Relaxed structures: I4/mmm In(001) on Pm-3n Nb3Te(100)

5 cells of In(001) on 2 of Nb3Te(100), with [2-10] along [011]; the film is strained by +0.5% and +0.5% in the plane and −0.8% along its normal. The learned potential PET-MAD placed the film on the substrate, for up to three pairs of terminations. DFT then relaxed up to 6 Å on each side of the interface, with the rest of the substrate held and the rest of the film rigid, and the same atoms of each slab alone.

The interface (In25Nb30Te10), relaxed in r2SCAN+rVV10:
65
Lattice="5.2535 5.2535 0 -5.2535 5.2535 0 0 0 36" pbc="T T F"
Te -2.624 7.873 6.564
Te 2.63 7.873 6.564
Nb -4.004 5.246 6.941
Nb 1.25 5.246 6.941
Nb -1.252 5.251 6.943
Nb 4.002 5.251 6.943
Nb 0.003 2.622 7.936
Nb 0.003 7.875 7.936
Nb -2.627 3.936 9.321
Nb 2.627 3.936 9.321
Nb -2.626 6.57 9.323
Nb 2.627 6.57 9.323
Te -5.252 5.253 9.45
Te 0.001 5.253 9.45
Nb 0 2.625 10.633
Nb 0 7.879 10.633
Te -2.627 2.627 11.98
Te 2.627 2.627 11.98
Nb -3.94 5.253 11.98
Nb -1.313 5.253 11.98
Nb 1.313 5.253 11.98
Nb 3.94 5.253 11.98
Nb -0.002 2.624 13.295
Nb -0.005 7.876 13.296
Nb -2.631 3.948 14.594
Nb 2.621 3.94 14.642
Te -0.001 5.243 14.589
Te 5.24 5.242 14.588
Nb -2.633 6.564 14.577
Nb 2.621 6.561 14.561
Nb 0.006 2.625 15.94
Nb -0.025 7.878 15.94
Te 2.616 7.845 17.132
Nb -3.953 5.212 17.172
Nb -1.32 5.231 17.188
Nb 1.32 5.225 17.214
Nb 3.909 5.253 17.218
Te -2.638 7.777 17.227
Nb -0.064 2.817 18.599
Nb 0.046 8.061 18.599
In -2.64 4.397 19.706
In 2.631 3.883 19.826
In -0.009 0.267 19.884
In -0.004 5.515 19.915
In 2.612 6.874 20.154
In 1.038 2.252 21.877
In -1.103 7.458 21.904
In -1.117 4.245 22.498
In -4.272 4.317 22.511
In 2.856 5.721 22.878
In -0.243 1.532 25.014
In 0.808 4.684 25.014
In -2.344 5.735 25.014
In 1.859 7.837 25.014
In -1.293 8.887 25.014
In 1.86 2.578 27.352
In -1.292 3.628 27.352
In -4.444 4.679 27.352
In 2.911 5.73 27.352
In -0.241 6.781 27.352
In -0.241 1.531 29.691
In 0.809 4.683 29.691
In -2.343 5.734 29.691
In 1.86 7.835 29.691
In -1.292 8.886 29.691

The strained slab of I4/mmm In(001) alone (In25), relaxed in r2SCAN+rVV10:
25
Lattice="5.2535 5.2535 0 -5.2535 5.2535 0 0 0 22.4" pbc="T T F"
In -0.36 1.416 6.439
In 0.691 4.568 6.439
In -2.462 5.618 6.439
In 1.741 7.72 6.439
In -1.411 8.771 6.439
In 1.741 2.466 8.841
In -1.411 3.517 8.841
In -4.563 4.567 8.841
In 2.792 5.618 8.841
In -0.36 6.669 8.841
In -0.36 1.415 11.203
In 0.691 4.567 11.203
In -2.461 5.618 11.203
In 1.741 7.719 11.203
In -1.411 8.77 11.203
In 1.742 2.461 13.541
In -1.41 3.511 13.541
In -4.562 4.562 13.541
In 2.793 5.613 13.541
In -0.359 6.663 13.541
In -0.359 1.414 15.88
In 0.692 4.566 15.88
In -2.46 5.617 15.88
In 1.743 7.718 15.88
In -1.409 8.769 15.88

The interface (In25Nb30Te10), relaxed in r2SCAN+rVV10:
65
Lattice="5.2535 5.2535 0 -5.2535 5.2535 0 0 0 38.4" pbc="T T F"
Nb -0.018 2.623 7.454
Nb -0.018 7.877 7.454
Te -0.003 5.251 8.424
Te 5.25 5.251 8.424
Nb -2.629 3.896 8.692
Nb 2.625 3.896 8.692
Nb -2.629 6.613 8.701
Nb 2.625 6.613 8.701
Nb 0 2.626 9.907
Nb -0.001 7.88 9.907
Nb -3.95 5.253 11.194
Nb -1.304 5.255 11.194
Nb 1.303 5.253 11.194
Nb 3.949 5.255 11.194
Te -2.627 2.628 11.28
Te 2.627 2.628 11.28
Nb 0 2.627 12.546
Nb 0 7.88 12.546
Te 0 0 13.859
Nb -2.627 3.94 13.859
Nb 2.627 3.94 13.859
Te 0 5.253 13.859
Nb -2.627 6.567 13.859
Nb 2.627 6.567 13.859
Nb 0 2.627 15.215
Nb -0.007 7.88 15.209
Te 2.621 2.625 16.444
Nb -3.949 5.257 16.443
Nb 3.938 5.254 16.442
Te 2.623 7.875 16.425
Nb 1.299 5.244 16.457
Nb -1.307 5.252 16.453
Nb -0.033 2.633 17.894
Nb 0.025 7.886 17.89
Te -0.017 0.031 19.006
Nb -2.6 3.915 18.998
Nb 2.709 3.949 19.011
Te -0.007 5.237 19.026
Nb -2.717 6.557 19.018
Nb 2.552 6.605 19.029
In -0.494 7.885 20.89
In 1.022 2.638 21.184
In -1.917 2.583 21.66
In -2.536 5.461 21.76
In 2.784 4.979 21.861
In 0.535 6.722 23.319
In 0.154 3.788 23.852
In -2.504 7.312 24.16
In -3.139 3.884 24.279
In 4.4 5.111 24.299
In 2.098 4.031 26.638
In -1.054 5.082 26.638
In -4.206 6.133 26.638
In 3.148 7.183 26.638
In -0.004 8.234 26.638
In -0.003 2.975 28.976
In -3.155 4.026 28.976
In 4.2 5.077 28.976
In 1.048 6.127 28.976
In -2.104 7.178 28.976
In 2.099 4.03 31.316
In -1.053 5.08 31.316
In -4.205 6.131 31.316
In 3.15 7.182 31.316
In -0.002 8.233 31.316
